Relaxed structures: R-3c LaCuO3(10-14) on I4/mmm Hf3Te2(001)

2 cells of LaCuO3(10-14) on 6 of Hf3Te2(001), with [20-2-1] along [010]; the film is strained by +0.9% and −4.2% in the plane and +1.5% along its normal. The learned potential PET-MAD placed the film on the substrate, for up to three pairs of terminations. DFT then relaxed up to 6 Å on each side of the interface, with the rest of the substrate held and the rest of the film rigid, and the same atoms of each slab alone.

The interface (20 Cu, 36 Hf, 20 La, 60 O and 24 Te atoms), relaxed in r2SCAN+rVV10:
160
Lattice="7.3601 0 0 0 11.0402 0 0 0 43.2" pbc="T T F"
Te 1.845 1.838 6.649
Te 5.525 1.838 6.649
Te 1.845 5.519 6.649
Te 5.525 5.519 6.649
Te 1.845 9.198 6.649
Te 5.525 9.198 6.649
Hf 0.002 3.678 7.971
Hf 3.682 3.678 7.971
Hf 0.002 7.358 7.971
Hf 3.682 7.358 7.971
Hf 0.002 11.038 7.971
Hf 3.682 11.038 7.971
Hf 1.842 1.838 9.655
Hf 5.522 1.838 9.655
Hf 1.842 5.518 9.655
Hf 5.522 5.518 9.655
Hf 1.842 9.198 9.655
Hf 5.522 9.198 9.655
Hf 0 0 11.355
Hf 3.68 0 11.355
Hf 0 3.68 11.355
Hf 3.68 3.68 11.355
Hf 0 7.36 11.355
Hf 3.68 7.36 11.355
Te 1.84 1.84 12.669
Te 5.52 1.84 12.669
Te 1.84 5.52 12.669
Te 5.52 5.52 12.669
Te 1.84 9.2 12.669
Te 5.52 9.2 12.669
Te 0 0 15.752
Te 3.68 0 15.752
Te 0 3.68 15.752
Te 3.68 3.68 15.752
Te 0 7.36 15.752
Te 3.68 7.36 15.752
Hf 1.84 1.84 17.067
Hf 5.52 1.84 17.067
Hf 1.84 5.52 17.067
Hf 5.52 5.52 17.067
Hf 1.84 9.2 17.067
Hf 5.52 9.2 17.067
Hf 3.68 0.063 18.739
Hf 7.359 0.07 18.77
Hf -0.001 3.671 18.771
Hf 3.68 3.691 18.782
Hf 0 7.29 18.753
Hf 3.679 7.284 18.776
Hf 1.838 9.204 20.271
Hf 5.52 9.203 20.271
Hf 1.822 1.725 21.034
Hf 5.536 1.726 21.04
Hf 1.856 5.624 21.123
Hf 5.502 5.623 21.117
Te 3.678 3.663 21.71
Te 7.359 3.692 21.684
Te 7.359 7.659 21.691
Te 3.679 10.748 21.677
Te 3.679 7.698 21.769
Te 7.359 10.704 21.778
O 1.838 1.645 23.004
O 5.515 1.655 23.013
O 1.817 5.675 23.137
O 5.538 5.679 23.127
Cu 1.837 4 24.474
Cu 5.514 4.002 24.477
O 7.348 9.049 24.509
Cu 1.831 9.441 24.499
Cu 5.508 9.441 24.502
O 3.669 9.848 24.451
O 7.355 3.825 24.567
O 3.675 4.096 24.642
La 3.677 1.226 24.76
La 7.355 1.385 24.786
La 7.358 6.646 24.832
La 3.677 6.499 24.866
O 1.942 2.6 25.86
O 5.406 2.614 25.891
O 2.055 8.012 25.852
O 5.282 8.039 25.894
O 1.611 10.916 25.908
O 5.729 10.935 25.882
O 5.665 5.382 26.03
O 1.681 5.363 26.058
O 3.666 0.882 27.244
Cu 1.821 1.199 27.321
Cu 5.516 1.186 27.322
O 7.347 7.073 27.31
La 0.001 9.503 27.313
La 3.681 9.474 27.326
O 7.348 1.527 27.366
La 3.684 3.912 27.375
La 0.003 3.952 27.39
O 3.667 6.35 27.385
Cu 1.833 6.727 27.367
Cu 5.504 6.714 27.373
O 2.046 2.591 28.64
O 2.049 8.14 28.619
O 5.689 10.777 28.641
O 5.284 2.514 28.714
O 5.721 5.287 28.69
O 5.278 8.057 28.704
O 1.633 10.847 28.706
O 1.604 5.358 28.751
La 3.654 1.176 30.072
La 7.332 1.188 30.076
O 7.337 3.614 30.084
Cu 1.813 3.943 30.074
Cu 5.495 3.943 30.074
O 3.652 4.266 30.066
La 3.654 6.696 30.072
La 7.332 6.708 30.076
O 7.337 9.134 30.084
Cu 1.813 9.463 30.074
Cu 5.495 9.463 30.074
O 3.652 9.787 30.066
O 2 2.481 31.368
O 1.619 5.27 31.431
O 5.666 5.4 31.37
O 2 8.001 31.368
O 1.619 10.79 31.431
O 5.666 10.92 31.37
O 5.234 2.638 31.555
O 5.234 8.158 31.555
O 7.309 1.544 32.742
O 7.309 7.065 32.742
Cu 1.781 1.202 32.773
Cu 5.469 1.22 32.796
La 7.297 3.949 32.804
Cu 1.781 6.722 32.773
Cu 5.469 6.74 32.796
La 7.297 9.469 32.804
O 3.625 0.916 32.871
La 3.606 3.938 32.887
O 3.625 6.436 32.871
La 3.606 9.458 32.887
O 5.657 5.31 33.967
O 1.578 5.352 34.006
O 5.657 10.831 33.967
O 1.578 10.872 34.006
O 1.917 2.625 34.358
O 5.318 2.575 34.425
O 1.917 8.145 34.358
O 5.318 8.095 34.425
O 3.616 4.152 35.442
O 3.616 9.672 35.442
La 3.611 1.049 35.517
La 7.293 1.145 35.474
La 3.611 6.569 35.517
La 7.293 6.665 35.474
Cu 5.475 4.041 35.639
Cu 1.758 4.052 35.632
Cu 1.758 9.572 35.632
Cu 5.475 9.561 35.639
O 7.299 3.61 35.678
O 7.299 9.13 35.678
O 1.722 0.145 36.6
O 5.504 0.148 36.579
O 1.722 5.665 36.6
O 5.504 5.668 36.579

The strained slab of R-3c LaCuO3(10-14) alone (20 Cu, 20 La and 60 O atoms), relaxed in r2SCAN+rVV10:
100
Lattice="7.3601 0 0 0 11.0402 0 0 0 26.88" pbc="T T F"
O 1.775 0.122 6.901
O 5.579 0.118 6.887
O 1.775 5.642 6.901
O 5.579 5.638 6.887
Cu 1.82 4.058 7.843
Cu 5.532 4.063 7.846
Cu 1.819 9.578 7.843
Cu 5.532 9.583 7.846
O 7.355 3.655 7.892
O 7.354 9.174 7.892
La 3.679 1.058 7.985
La 7.357 1.154 8.034
La 3.679 6.58 7.985
La 7.357 6.674 8.034
O 3.675 4.181 8.065
O 3.675 9.699 8.064
O 1.963 2.601 9.048
O 1.962 8.121 9.049
O 5.388 2.622 9.082
O 5.389 8.142 9.083
O 1.623 5.343 9.534
O 5.725 5.366 9.505
O 1.623 10.864 9.533
O 5.724 10.886 9.505
O 3.668 0.907 10.596
La 3.682 3.94 10.609
O 3.668 6.427 10.595
La 3.682 9.46 10.61
Cu 1.826 1.214 10.721
Cu 5.512 1.203 10.725
La 7.355 3.942 10.71
Cu 1.825 6.734 10.721
Cu 5.512 6.723 10.725
La 7.355 9.462 10.71
O 7.348 1.539 10.795
O 7.348 7.059 10.796
O 5.257 2.538 12.043
O 2.074 2.613 11.963
O 2.074 8.133 11.963
O 5.257 8.059 12.043
O 5.675 5.283 12.108
O 5.675 10.803 12.108
O 1.647 5.351 12.17
O 1.647 10.871 12.17
La 3.653 1.178 13.435
La 7.332 1.19 13.439
O 7.337 3.615 13.447
Cu 1.813 3.945 13.437
Cu 5.495 3.945 13.437
O 3.652 4.268 13.429
La 3.653 6.698 13.435
La 7.332 6.71 13.439
O 7.337 9.136 13.447
Cu 1.813 9.465 13.437
Cu 5.495 9.465 13.437
O 3.652 9.789 13.429
O 2 2.482 14.731
O 5.665 5.402 14.733
O 2 8.003 14.731
O 5.665 10.922 14.733
O 1.619 5.272 14.794
O 1.619 10.792 14.794
O 5.234 2.64 14.918
O 5.234 8.16 14.918
Cu 1.781 1.204 16.136
O 7.309 1.546 16.105
Cu 1.781 6.724 16.136
O 7.309 7.066 16.105
O 3.625 0.917 16.234
Cu 5.469 1.222 16.159
La 3.606 3.94 16.25
La 7.297 3.951 16.167
O 3.625 6.438 16.234
Cu 5.469 6.742 16.159
La 3.606 9.46 16.25
La 7.297 9.471 16.167
O 5.657 5.312 17.33
O 5.657 10.832 17.33
O 1.578 5.354 17.368
O 1.578 10.874 17.368
O 1.916 2.627 17.72
O 1.916 8.147 17.72
O 5.317 2.577 17.788
O 5.317 8.097 17.788
La 7.293 1.147 18.837
O 3.616 4.154 18.805
La 7.293 6.667 18.837
O 3.616 9.674 18.805
La 3.61 1.051 18.88
La 3.61 6.571 18.88
O 7.299 3.612 19.041
Cu 5.474 4.043 19.002
Cu 1.757 4.054 18.995
O 7.299 9.132 19.041
Cu 1.757 9.574 18.995
Cu 5.474 9.563 19.002
O 5.503 0.15 19.942
O 5.503 5.67 19.942
O 1.722 0.147 19.963
O 1.722 5.667 19.963

The interface (20 Cu, 36 Hf, 20 La, 60 O and 24 Te atoms), relaxed in r2SCAN+rVV10:
160
Lattice="7.3601 0 0 0 11.0402 0 0 0 43.2" pbc="T T F"
Te 1.845 1.838 6.549
Te 5.525 1.838 6.549
Te 1.845 5.519 6.549
Te 5.525 5.519 6.549
Te 1.845 9.198 6.549
Te 5.525 9.198 6.549
Hf 0.002 3.678 7.87
Hf 3.682 3.678 7.87
Hf 0.002 7.358 7.87
Hf 3.682 7.358 7.87
Hf 0.002 11.038 7.87
Hf 3.682 11.038 7.87
Hf 1.842 1.838 9.554
Hf 5.522 1.838 9.554
Hf 1.842 5.518 9.554
Hf 5.522 5.518 9.554
Hf 1.842 9.198 9.554
Hf 5.522 9.198 9.554
Hf 0 0 11.255
Hf 3.68 0 11.255
Hf 0 3.68 11.255
Hf 3.68 3.68 11.255
Hf 0 7.36 11.255
Hf 3.68 7.36 11.255
Te 1.84 1.84 12.569
Te 5.52 1.84 12.569
Te 1.84 5.52 12.569
Te 5.52 5.52 12.569
Te 1.84 9.2 12.569
Te 5.52 9.2 12.569
Te 0 0 15.652
Te 3.68 0 15.652
Te 0 3.68 15.652
Te 3.68 3.68 15.652
Te 0 7.36 15.652
Te 3.68 7.36 15.652
Hf 1.84 1.84 16.967
Hf 5.52 1.84 16.967
Hf 1.84 5.52 16.967
Hf 5.52 5.52 16.967
Hf 1.84 9.2 16.967
Hf 5.52 9.2 16.967
Hf 3.674 0.003 18.623
Hf 0.004 11.032 18.622
Hf 0.064 3.785 18.705
Hf 3.622 3.768 18.695
Hf 0.065 7.297 18.706
Hf 3.611 7.294 18.717
Hf 5.522 1.895 20.175
Hf 1.841 1.765 20.264
Hf 5.519 9.256 20.316
Hf 1.847 9.299 20.798
Hf 5.518 5.405 21.042
Hf 1.853 5.524 21.154
Te 3.824 0.134 21.579
Te 7.212 0.133 21.564
Te 0.041 3.37 21.706
Te 3.656 3.366 21.685
Te 3.805 7.548 21.703
Te 7.246 7.536 21.662
O 1.781 9.48 22.813
O 5.569 5.449 22.985
O 1.889 5.487 23.081
O 5.537 1.026 23.706
Cu 1.957 8.332 24.422
Cu 5.645 2.669 24.613
Cu 1.958 2.753 24.635
O 0.085 8.057 24.636
Cu 5.618 8.341 24.586
O 3.806 8.674 24.562
O 0.147 2.451 24.725
O 3.783 3.028 24.656
La 3.785 5.436 24.819
La 0.093 5.645 24.815
La 0.094 0.071 24.931
La 3.84 0.003 24.975
O 5.804 4.155 25.795
O 2.136 6.973 25.82
O 2.119 1.338 26.015
O 1.745 4.238 26.021
O 5.404 6.886 26.005
O 5.781 9.783 25.988
O 1.759 9.701 26.12
O 5.42 1.44 26.318
O 0.089 0.371 27.436
La 0.102 2.817 27.415
O 3.762 5.224 27.375
Cu 5.603 5.539 27.39
Cu 1.924 5.576 27.384
O 0.079 5.892 27.351
La 0.119 8.314 27.423
La 3.774 8.269 27.402
Cu 1.927 0.023 27.464
Cu 5.609 0.023 27.516
La 3.77 2.803 27.493
O 3.764 10.706 27.485
O 2.115 1.448 28.726
O 5.797 4.121 28.678
O 2.112 6.972 28.674
O 5.833 9.62 28.708
O 5.38 1.331 28.931
O 1.7 4.203 28.853
O 5.382 6.895 28.856
O 1.677 9.727 28.862
La 0.052 0.032 30.169
La 3.733 0.02 30.165
O 0.056 2.458 30.177
Cu 1.893 2.788 30.167
Cu 5.574 2.788 30.167
O 3.732 3.111 30.159
La 3.733 5.54 30.165
La 0.052 5.552 30.169
O 0.056 7.978 30.177
Cu 1.893 8.308 30.167
Cu 5.574 8.308 30.167
O 3.732 8.631 30.159
O 2.08 1.325 31.461
O 5.745 4.244 31.463
O 2.08 6.845 31.461
O 5.745 9.764 31.463
O 5.339 1.476 31.667
O 1.664 4.098 31.673
O 5.339 6.996 31.667
O 1.664 9.618 31.673
Cu 1.853 0.019 32.902
Cu 5.532 0.035 32.903
O 0.01 0.343 32.928
O 3.69 5.231 32.939
Cu 1.853 5.539 32.902
Cu 5.532 5.556 32.903
O 0.01 5.863 32.928
O 3.69 10.752 32.939
La 0.023 2.785 32.955
La 3.703 2.787 32.955
La 0.023 8.305 32.955
La 3.703 8.307 32.955
O 2.012 1.455 34.059
O 5.693 4.12 34.057
O 2.012 6.975 34.059
O 5.693 9.64 34.057
O 5.322 1.404 34.577
O 1.64 4.173 34.58
O 5.322 6.924 34.577
O 1.64 9.693 34.58
La 7.308 0.069 35.622
La 3.629 5.502 35.62
La 7.308 5.59 35.622
La 3.629 11.023 35.62
O 7.3 2.518 35.669
Cu 1.791 2.656 35.747
Cu 5.471 2.918 35.747
O 3.619 3.059 35.667
O 7.3 8.038 35.669
Cu 1.791 8.176 35.747
Cu 5.471 8.438 35.747
O 3.619 8.579 35.667
O 1.884 1.038 36.696
O 5.563 4.534 36.697
O 1.884 6.559 36.696
O 5.563 10.054 36.697

The strained slab of R-3c LaCuO3(10-14) alone (20 Cu, 20 La and 60 O atoms), relaxed in r2SCAN+rVV10:
100
Lattice="7.3601 0 0 0 11.0402 0 0 0 26.88" pbc="T T F"
O 5.608 1.092 6.895
O 1.927 4.491 6.896
O 5.608 6.612 6.896
O 1.926 10.011 6.896
Cu 5.692 2.676 7.839
Cu 2.013 2.906 7.839
Cu 5.692 8.196 7.84
Cu 2.013 8.427 7.839
La 0.185 0.076 7.986
O 0.175 2.527 7.992
O 3.856 3.057 7.987
La 3.865 5.506 7.985
La 0.185 5.596 7.986
O 0.176 8.047 7.992
O 3.856 8.578 7.987
La 3.865 11.027 7.985
O 2.161 1.397 8.998
O 5.838 4.186 8.998
O 2.161 6.917 8.998
O 5.838 9.706 8.999
O 5.472 1.457 9.557
O 1.798 4.126 9.558
O 5.471 6.977 9.557
O 1.797 9.646 9.558
Cu 1.949 0.036 10.71
Cu 5.63 0.029 10.711
O 0.112 0.342 10.668
La 0.097 2.785 10.65
La 3.776 2.8 10.652
O 3.792 5.243 10.683
Cu 5.63 5.549 10.711
Cu 1.949 5.556 10.71
O 0.112 5.862 10.666
La 0.096 8.305 10.65
La 3.776 8.32 10.652
O 3.792 10.764 10.681
O 2.123 1.478 11.921
O 5.812 4.11 11.924
O 2.123 6.998 11.921
O 5.811 9.631 11.924
O 5.409 1.349 12.211
O 1.719 4.24 12.213
O 5.409 6.869 12.212
O 1.719 9.761 12.213
La 0.056 0.04 13.432
La 3.737 0.028 13.428
O 0.06 2.466 13.44
Cu 1.897 2.796 13.43
Cu 5.578 2.796 13.43
O 3.736 3.119 13.422
La 3.737 5.548 13.428
La 0.056 5.56 13.432
O 0.06 7.986 13.44
Cu 1.897 8.316 13.43
Cu 5.578 8.316 13.43
O 3.736 8.639 13.422
O 2.084 1.333 14.724
O 5.749 4.252 14.726
O 2.084 6.853 14.724
O 5.749 9.772 14.726
O 5.343 1.484 14.931
O 1.667 4.106 14.936
O 5.343 7.004 14.931
O 1.667 9.626 14.936
Cu 1.857 0.027 16.165
Cu 5.535 0.043 16.166
O 0.014 0.351 16.191
La 0.027 2.793 16.218
La 3.707 2.795 16.218
O 3.694 5.239 16.202
Cu 1.857 5.547 16.165
Cu 5.535 5.563 16.166
O 0.014 5.871 16.191
La 0.027 8.313 16.218
La 3.707 8.315 16.218
O 3.694 10.759 16.202
O 2.016 1.463 17.322
O 5.697 4.128 17.32
O 2.016 6.983 17.322
O 5.697 9.648 17.32
O 5.326 1.412 17.84
O 1.644 4.181 17.843
O 5.326 6.932 17.84
O 1.644 9.701 17.843
La 7.311 0.077 18.885
O 7.304 2.526 18.932
O 3.623 3.067 18.931
La 3.633 5.51 18.883
La 7.311 5.597 18.885
O 7.304 8.046 18.932
O 3.623 8.587 18.931
La 3.633 11.03 18.883
Cu 1.795 2.663 19.01
Cu 5.475 2.926 19.01
Cu 1.795 8.184 19.01
Cu 5.475 8.446 19.01
O 1.887 1.046 19.959
O 5.567 4.542 19.96
O 1.887 6.566 19.959
O 5.567 10.062 19.96
